Relaxed structures from a DFT study of gaseous Si(CF3)Cl3; name: trichloro(trifluoromethyl)silane

They can include metastable forms and fragments. An ion may have rearranged or come apart. Learned potentials proposed many of the starting structures.

The neutral form of Si(CF3)Cl3 (1 C, 3 Cl, 3 F and 1 Si atoms, singlet), relaxed in ωB97X-D3(BJ):
8
pbc="F F F"
Si 0.525 -0.289 -0.691
F -1.594 -0.534 0.997
C -0.579 0.32 0.762
F 0.129 0.431 1.902
F -1.117 1.527 0.501
Cl 1.99 1.065 -0.965
Cl 1.283 -2.082 -0.177
Cl -0.637 -0.438 -2.329

The cation of Si(CF3)Cl3 (1 C, 3 Cl, 3 F and 1 Si atoms, charge +1, doublet), relaxed in ωB97X-D3(BJ):
8
pbc="F F F"
Si -0.796 -0.806 -0.559
F 1.533 0.01 1.245
C 0.766 0.776 0.537
F -0.009 1.546 1.231
F 1.359 1.361 -0.453
Cl -1.57 -1.559 1.08
Cl -1.835 0.528 -1.557
Cl 0.554 -1.854 -1.524

The anion of Si(CF3)Cl3 (1 C, 3 Cl, 3 F and 1 Si atoms, charge -1, doublet), relaxed in ωB97X-D3(BJ):
8
pbc="F F F"
Si 0.509 -0.51 -0.848
F -1.608 -0.637 0.934
C -0.562 0.195 0.653
F 0.123 0.331 1.815
F -1.113 1.413 0.423
Cl 1.974 0.993 -0.997
Cl 1.603 -1.984 0.424
Cl -0.925 0.198 -2.404
